Relaxed structures: amorphous Si41B36Zr23 oxide

A learned potential made each cell by melting and quenching, and DFT then relaxed it at 0 K.

A cell of the glass, with its volume free (B12O62Si14Zr8), relaxed in r2SCAN+rVV10:
96
Lattice="11.0368 0 0 0 11.0368 0 0 0 11.0368" pbc="T T T"
O 6.945 9.745 0.089
B 6.863 0.069 0.31
Zr 10.489 5.633 0.264
O 3.924 7.993 0.602
Si 10.449 10.559 0.635
O 8.173 7.458 0.691
O 10.329 1.111 0.787
O 4.392 2.377 0.937
O 8.475 3.391 1.245
Si 7.86 8.96 1.178
O 9.195 9.831 1.339
O 0.773 9.93 1.296
O 6.101 0.459 1.399
Zr 2.762 4.207 1.464
O 1.246 5.537 1.499
B 3.194 7.525 1.6
O 9.658 5.294 2.047
B 0.802 8.766 1.974
Si 5.136 1.492 2.122
B 9.373 3.938 2.133
O 2.052 8.035 2.099
O 3.638 6.281 2.159
O 1.75 2.968 2.544
O 7.111 8.914 2.605
O 10.894 8.151 2.7
B 4.805 6.038 2.889
O 10.1 3.132 2.955
O 4.987 4.662 2.962
O 4.082 0.751 3.094
O 5.95 2.521 3.084
O 5.565 7 3.383
O 4.591 9.49 3.378
B 5.983 3.801 3.496
Zr 0.9 6.581 3.477
Si 0.541 3.243 3.637
Si 5.916 8.592 3.61
B 4.06 10.664 3.884
O 0.809 4.742 4.198
O 6.901 4.211 4.395
O 2.466 7.174 4.573
O 0.572 2.197 4.821
O 9.2 5.292 5.123
O 6.411 8.868 5.111
O 3.526 10.72 5.13
O 10.446 10.493 5.175
O 10.83 7.04 5.291
Si 7.675 5.017 5.555
B 10.226 5.901 5.806
O 6.967 6.431 5.766
Si 2.688 7.481 6.126
Zr 10.714 1.103 6.175
Si 7.154 7.976 6.234
O 8.673 8.378 6.382
Zr 10.511 8.954 6.427
O 4.25 7.469 6.497
O 2.062 9 6.471
Si 2.724 10.563 6.528
O 1.525 0.538 6.765
O 9.176 2.379 6.781
O 7.626 4.234 7.013
O 10.565 5.413 7.039
O 2.027 6.335 7.056
B 8.444 3.168 7.548
O 6.442 8.063 7.684
O 10.185 10.645 7.726
Si 0.965 5.394 7.81
O 3.757 10.798 7.776
Si 5.088 7.181 7.867
O 1.374 3.841 7.954
O 5.416 5.615 8.059
O 10.994 8.134 8.186
O 8.247 3.171 8.924
B 10.397 0.054 8.99
O 4.28 7.767 9.103
O 10.501 1.442 9.158
Zr 6.756 4.77 9.244
Si 3.606 0.372 9.293
O 0.832 6.03 9.335
O 2.155 0.98 9.576
Zr 1.168 2.711 9.561
Si 0.608 7.708 9.557
O 4.679 1.547 9.665
O 1.973 8.495 9.884
O 10.466 10.237 10.058
O 8.599 5.668 10.212
Si 3.54 8.637 10.197
O 5.656 3.57 10.348
O 3.968 10.177 10.279
O 6.411 6.322 10.521
O 7.571 0.965 10.641
B 4.897 2.494 10.617
O 10.711 3.72 10.571
Zr 9.085 2.269 10.736
O 2.509 3.711 10.685
B 7.699 6.543 10.844
O 10.811 7.575 10.924

A cell of the glass, with its volume free (B12O62Si14Zr8), relaxed in r2SCAN+rVV10:
96
Lattice="11.1015 0 0 0 11.1015 0 0 0 11.1015" pbc="T T T"
O 10.671 9.902 0.129
O 6.313 3.776 0.451
B 3.178 10.485 0.738
O 7.442 9.338 0.931
Zr 6.718 5.699 1.029
O 3.004 3.043 1.157
O 4.269 5.443 1.167
O 1.904 10.644 1.165
Si 0.455 9.999 1.499
O 4.221 10.576 1.597
O 6.353 1.043 1.662
O 8.681 4.709 1.788
Si 3.56 4.266 2.066
O 6.445 7.291 2.21
O 0.751 8.521 2.164
Si 7.134 8.729 2.406
Si 5.421 0.046 2.528
O 2.221 4.874 2.713
O 10.888 10.847 2.703
B 8.196 4.359 3.016
O 6.793 4.536 3.042
O 6.208 9.854 3.114
O 4.573 3.754 3.2
O 8.531 8.577 3.212
O 4.764 0.756 3.835
B 5.81 3.838 3.773
Si 0.799 8.249 3.764
O 10.91 2.344 3.981
O 2.406 0.955 4.115
O 8.872 3.945 4.098
Si 1.713 5.398 4.144
O 1.786 7.016 4.118
B 9.104 7.917 4.261
Zr 0.479 0.556 4.388
O 0.177 4.965 4.387
O 10.463 7.973 4.41
B 3.619 0.599 4.54
O 1.442 9.497 4.637
Si 10.355 3.666 4.687
O 6.11 3.291 4.942
O 8.39 7.181 5.141
O 2.708 4.8 5.264
O 3.666 11.081 5.839
O 10.851 0.197 6.262
O 10.373 3.4 6.313
B 8.67 6.618 6.377
Zr 2.376 9.213 6.441
O 1.536 2.679 6.457
O 8.382 5.266 6.469
O 4.269 8.503 6.515
O 5.809 0.74 6.64
Si 2.645 3.88 6.605
Zr 6.036 2.691 6.825
B 4.631 0.149 6.85
O 4.089 3.298 6.956
B 0.293 2.873 7.059
O 1.67 7.513 7.201
O 7.87 3.173 7.369
B 8.41 4.395 7.54
O 9.087 7.294 7.468
B 0.084 10.814 7.508
O 6.374 7.041 7.586
O 1.89 4.846 7.704
Si 4.921 7.65 7.702
O 1.361 10.321 7.685
O 3.93 6.371 8.028
Si 2.246 6.361 8.147
O 4.202 10.845 8.094
O 0.114 2.558 8.368
O 10.315 10.779 8.59
O 8.726 4.879 8.82
O 5.888 2.587 9.028
Zr 7.82 6.92 9.003
O 4.771 8.544 9.102
O 7.838 8.819 9.489
Si 4.621 10.115 9.478
B 4.739 2.928 9.649
O 4.045 4.085 9.62
O 2.166 6.538 9.752
Si 0.53 2.538 9.933
O 6.026 10.677 10.145
O 2.092 2.217 10.191
Si 10.127 11.036 10.174
Zr 4.02 5.906 10.3
O 5.937 6.392 10.294
O 8.496 0.068 10.468
O 3.398 10.241 10.507
O 10.871 1.288 10.608
O 4.346 1.968 10.606
O 0.115 3.947 10.604
Si 7.455 9.914 10.553
O 8.574 2.655 10.762
Zr 9.311 4.41 10.821
Zr 6.756 1.978 11.017
O 8.349 6.256 10.952
B 3.091 2.428 11.065

A cell of the glass, with its volume free (B14O67Si15Zr8), relaxed in r2SCAN+rVV10:
104
Lattice="10.9503 0 0 0 10.9503 0 0 0 10.9503" pbc="T T T"
O 0.8 4.237 0.092
O 7.569 9.073 0.096
O 4.277 7.987 0.155
O 3.912 1.131 0.334
O 10.399 8.951 0.37
O 8.86 0.322 0.985
O 6.569 6.724 0.958
Si 6.428 5.118 1.106
O 10.91 6.453 1.117
O 1.976 8.773 1.091
Si 3.219 7.722 1.343
O 4.928 4.612 1.397
Si 0.122 4.878 1.428
Si 7.297 8.093 1.365
O 0.863 0.1 1.503
Si 10.285 7.875 1.512
O 2.811 6.209 1.583
B 4.006 1.345 1.731
O 9.597 4.294 1.742
B 8.922 1.186 2.019
O 8.748 7.727 2.03
O 5.31 1.827 2.064
O 3.012 2.441 2.205
B 0.432 1.016 2.401
O 7.337 4.66 2.369
O 6.373 8.877 2.444
O 3.701 0.07 2.526
O 10.151 1.545 2.576
O 7.859 1.783 2.618
B 8.613 4.358 2.703
Zr 3.42 4.657 2.667
O 1.074 4.56 2.764
O 3.606 8.369 2.815
Zr 1.998 9.893 2.858
O 0.146 8.328 2.956
Si 6.367 1.724 3.222
B 2.385 2.203 3.433
O 1.365 1.228 3.46
Zr 5.05 9.606 3.65
O 8.875 4.09 4.019
O 4.733 5.446 3.951
O 10.71 6.192 4.032
B 10.604 7.515 4.043
O 6.187 0.33 4.064
B 0.834 5.25 4.132
O 6.087 2.842 4.37
O 2.119 5.933 4.401
O 2.751 2.955 4.466
O 8.625 10.135 4.552
B 9.797 9.541 4.799
O 2.826 9.782 4.784
O 10.923 10.347 4.912
B 5.053 6.162 4.999
O 9.915 8.189 4.993
O 0.545 4.284 5.201
O 5.94 9.095 5.379
Zr 9.735 3.261 5.531
O 6.327 6.189 5.576
O 4.154 6.99 5.718
O 8.067 1.882 5.795
Si 6.605 2.633 5.885
Si 2.65 6.296 5.915
Zr 7.314 10.652 5.898
B 2.803 10.303 6.044
O 0.259 1.827 6.067
Si 0.218 0.224 6.313
Zr 1.963 3.245 6.586
O 6.404 4.02 6.642
O 4.02 10.539 6.627
O 5.874 1.352 6.656
O 2.948 4.937 6.706
B 6.611 5.362 6.722
O 1.629 7.222 6.764
O 1.687 10.674 6.76
Zr 6.181 7.932 7.134
O 3.423 2.095 7.2
O 9.174 4.029 7.223
O 7.52 9.333 7.32
O 9.867 10.883 7.281
Si 4.455 0.93 7.428
O 6.904 6.1 7.792
O 1.113 3.42 8.396
Si 1.332 7.205 8.405
B 8.844 3.778 8.538
O 5.011 8.434 8.581
B 9.799 0.063 8.7
O 7.646 3.166 8.84
O 0.553 8.534 8.84
O 4.837 0.542 8.91
O 0.528 5.895 8.883
O 2.8 7.146 9.113
O 8.583 10.864 9.313
O 10.935 0.346 9.365
Si 0.37 4.385 9.45
O 9.729 4.033 9.526
Si 3.764 8.377 9.594
O 2.875 9.714 9.67
B 6.772 3.484 9.854
O 5.612 2.777 9.992
Si 5.198 1.25 10.318
Zr 0.974 9.833 10.317
O 7.051 4.511 10.689
Si 7.897 10.634 10.771
O 6.505 0.474 10.863

A cell of the glass, with its volume free (B12O62Si14Zr8), relaxed in r2SCAN+rVV10:
96
Lattice="10.7604 0 0 0 10.7604 0 0 0 10.7604" pbc="T T T"
O 9.476 0.85 0.043
O 3.625 8.231 0.054
Si 8.034 0.128 0.31
B 4.576 0.449 0.341
O 7.607 9.376 0.323
O 5.065 1.678 0.626
O 6.663 6.258 0.848
O 9.247 3.073 0.85
Zr 1.677 3.185 1.007
Si 9.574 4.705 1.094
O 3.627 10.635 1.145
O 3.868 5.766 1.17
O 0.398 4.66 1.464
Si 3.442 9.053 1.475
O 7.508 0.999 1.578
O 9.1 7.745 1.732
O 0.776 1.742 1.801
O 1.944 8.817 2.04
Zr 6.047 2.191 2.29
O 3.337 3.427 2.251
O 5.817 4.334 2.291
O 8.494 5 2.323
Si 6.993 5.591 2.307
Zr 9.641 1.543 2.446
Si 4.133 4.806 2.437
O 9.654 10.342 2.394
O 4.543 8.539 2.525
Si 9.35 8.826 2.888
O 6.597 6.635 3.426
O 7.809 2.634 3.524
O 5.264 1.069 3.648
Si 1.477 8.836 3.59
O 4.06 5.593 3.822
O 10.697 8.405 3.757
O 8.026 8.997 3.83
Zr 4.924 7.417 4.125
O 10.46 1.992 4.208
O 1.799 10.313 4.184
O 2.522 7.84 4.373
B 7.81 3.382 4.691
B 5.722 0.979 4.936
O 6.822 4.322 4.894
O 6.866 0.275 5.216
B 0.124 1.187 5.176
Si 7.335 9.479 5.191
B 2.125 0.147 5.371
O 5.952 8.673 5.487
O 10.117 0.11 5.567
B 2.663 7.129 5.57
O 1.432 1.281 5.721
O 8.661 3.149 5.718
O 5.038 1.714 5.87
O 10.434 4.691 6.007
B 6.317 4.928 6.049
O 1.654 6.396 6.011
O 3.923 7.232 6.078
O 3.007 10.332 6.237
B 9.849 3.486 6.285
O 6.383 6.249 6.312
O 8.371 9.137 6.39
Si 9.649 10.015 6.845
O 5.623 4.128 6.925
Si 0.813 5.387 6.938
Si 5.502 2.546 7.173
O 10.422 2.601 7.156
O 0.093 9.036 7.329
O 6.943 1.93 7.527
Zr 5.536 7.731 7.459
O 1.746 4.276 7.647
B 2.807 10.378 7.611
O 9.144 0.309 7.966
O 0.033 6.368 7.962
O 6.183 9.609 8.15
O 3.413 9.284 8.233
O 2.1 0.537 8.275
Zr 1.311 2.419 8.289
O 4.38 2.361 8.335
Si 8.104 1.419 8.47
Si 0.045 7.882 8.505
O 3.894 6.905 8.753
O 6.48 7.088 9.18
B 6.08 10.371 9.22
O 8.725 2.606 9.323
Si 2.989 8.159 9.313
O 9.503 8.207 9.347
B 4.061 3.196 9.408
O 1.41 8.019 9.391
O 7.176 0.541 9.614
O 4.915 4.188 9.783
O 2.805 3.005 9.939
O 0.27 2.597 10.026
O 5.006 10.458 10.034
Zr 5.027 6.065 10.318
B 9.642 2.303 10.375
O 9.206 5.643 10.625
Zr 8.241 7.449 10.658

A cell of the glass, with its volume free (B12O62Si14Zr8), relaxed in r2SCAN+rVV10:
96
Lattice="10.9009 0 0 0 10.9009 0 0 0 10.9009" pbc="T T T"
O 1.187 6.856 0.428
O 9.065 7.691 0.448
B 5.349 10.466 0.364
O 6.793 5.994 0.496
O 5.799 0.808 0.632
Zr 9.399 3.641 0.71
O 10.851 0.324 0.837
O 5.978 9.457 1.15
O 0.648 3.933 1.303
O 8.254 0.034 1.594
O 7.367 2.928 1.557
Zr 8.112 6.671 1.818
Si 9.804 0.311 2.033
O 9.169 5.113 1.995
Si 7.07 10.021 2.221
O 9.843 1.807 2.732
O 4.896 3.214 2.779
O 2.732 4.026 2.826
Si 1.162 4.369 2.793
O 7.906 8.686 2.844
Si 6.516 3.299 2.863
O 0.986 5.934 3.106
O 10.145 10.064 3.113
O 6.793 4.918 3.263
O 10.03 7.41 3.259
B 3.756 3.445 3.498
O 6.434 10.651 3.557
B 0.368 6.944 3.724
Si 9.342 8.827 3.739
O 0.348 3.607 3.96
O 6.873 2.281 4.112
Si 10.564 2.176 4.168
O 0.746 0.993 4.454
Si 6.4 0.849 4.736
O 3.576 3.106 4.833
Si 6.594 5.601 4.752
O 0.964 7.59 4.783
O 7.545 6.878 4.927
O 5.004 5.861 4.984
O 4.872 0.929 5.304
O 9.228 8.977 5.303
O 9.484 2.253 5.351
B 1.199 0.755 5.725
O 7.147 4.468 5.749
O 7.312 0.493 6.006
Si 4.302 2.264 6.014
B 0.555 7.604 6.094
O 1.735 10.462 6.065
B 4.346 6.156 6.167
O 10.396 6.77 6.444
O 1.054 1.816 6.596
B 6.824 3.449 6.554
O 4.237 7.517 6.552
O 5.521 3.065 6.73
Zr 8.443 7.726 6.695
Si 9.316 2.41 6.954
O 1.194 8.381 7.027
O 3.943 5.24 7.054
B 1.95 9.53 7.055
O 7.777 2.839 7.288
O 3.411 2.004 7.356
O 6.357 7.074 7.429
Si 7.765 0.094 7.534
O 7.782 9.393 7.492
O 10.264 3.515 7.597
B 5.092 7.71 7.586
O 9.31 0.87 7.654
O 8.117 5.692 7.781
Si 1.868 2.017 8.012
O 2.86 9.786 8.047
Zr 10.23 5.452 8.222
B 6.882 6.016 8.163
O 1.14 5.925 8.694
O 9.449 7.492 8.714
O 4.892 8.346 8.737
O 6.937 0.68 8.775
Zr 4.044 4.115 8.766
O 2.043 3.372 8.887
O 1.218 0.909 8.978
O 6.113 5.462 9.157
Si 3.646 9.199 9.35
O 5.284 2.901 9.635
Zr 10.34 0.486 9.822
O 9.076 9.882 9.796
Si 9.669 8.396 10.025
O 10.233 4.713 10.134
O 0.373 8.784 10.182
Zr 6.85 1.998 10.31
O 7.685 4.077 10.278
O 3.451 5.075 10.318
O 2.694 8.313 10.271
O 4.374 10.25 10.335
O 9.099 1.939 10.413
B 6.862 5.146 10.352
Zr 1.476 5.093 10.47
B 1.416 7.975 10.602

A cell of the glass, with its volume free (B12O62Si14Zr8), relaxed in r2SCAN+rVV10:
96
Lattice="10.9305 0 0 0 10.9305 0 0 0 10.9305" pbc="T T T"
O 0.546 10.793 0.043
Si 1.979 5.825 0.124
O 5.647 1.741 0.25
O 0.616 4.967 0.341
B 2.077 8.615 0.441
B 0.761 3.622 0.615
O 6.124 4.453 0.619
O 8.902 5.96 0.868
Si 8.603 7.525 1.094
O 8.158 2.275 1.28
O 3.021 5.512 1.292
B 1.017 10.56 1.277
O 1.303 9.141 1.516
O 9.89 8.407 1.593
Si 5.006 1.559 1.688
O 0.794 3.241 1.943
Zr 4.857 5.071 1.921
O 4.033 0.266 1.986
O 4.034 2.829 2.128
O 5.514 7.04 2.065
O 1.224 0.479 2.25
B 0.282 8.349 2.396
O 0.739 7.036 2.548
O 7.739 7.794 2.523
Si 7.807 1.6 2.692
O 6.187 1.239 2.805
B 6.319 7.817 2.775
O 8.56 0.198 2.959
Zr 2.443 1.78 3.121
Si 0.473 3.852 3.469
Zr 9.021 9.323 3.499
O 0.029 9.102 3.567
O 9.872 4.211 3.716
O 1.397 5.133 3.733
B 1.285 6.483 3.67
O 5.989 8.751 3.733
O 5.384 4.75 3.803
Zr 4.448 10.298 3.842
O 8.104 2.624 3.892
B 8.61 3.86 4.118
O 3.011 9.027 4.094
O 1.135 2.662 4.321
O 3.493 0.936 4.515
O 7.871 4.807 4.747
O 1.703 7.17 4.763
B 2.162 8.436 4.988
Si 6.285 4.992 5.107
O 8.384 8.829 5.245
O 6.183 6.534 5.625
O 5.409 10.212 5.757
Zr 6.622 8.413 5.972
O 1.901 9.009 6.206
O 5.877 3.909 6.26
B 5.292 0.256 6.755
O 8.664 2.265 6.753
O 6.385 0.975 7.1
O 9.195 5.67 7.249
O 4.093 0.49 7.358
O 8.433 10.514 7.541
Si 7.905 1.134 7.627
O 0.343 7.37 7.691
Si 1.638 8.34 7.658
Si 5.505 4.03 7.836
O 8.782 8.191 7.845
O 4.489 5.288 7.872
O 6.13 8.541 7.889
Zr 8.948 3.83 7.992
O 2.961 7.485 8.036
Si 9.787 6.898 8.094
B 9.016 9.495 8.225
O 2.336 2.359 8.289
O 10.893 3.579 8.27
Si 3.705 1.554 8.534
O 4.838 2.723 8.565
O 0.168 1.018 8.716
O 6.883 4.221 8.665
O 1.401 9.577 8.694
Si 3.663 6.262 8.838
Si 0.871 2.471 8.956
O 7.995 1.799 9.111
O 9.819 9.713 9.303
Si 0.285 10.513 9.41
O 2.553 5.365 9.605
O 9.764 6.486 9.675
Zr 6.026 8.307 9.794
O 3.426 0.624 9.861
O 4.682 6.891 9.943
O 8.949 4.253 10.141
O 5.191 10.001 10.303
B 3.888 10.362 10.363
B 9.257 5.518 10.528
O 0.99 2.701 10.583
Zr 7.143 2.984 10.631
O 1.72 7.42 10.89
O 7.716 8.166 10.861
O 3.016 9.432 10.902
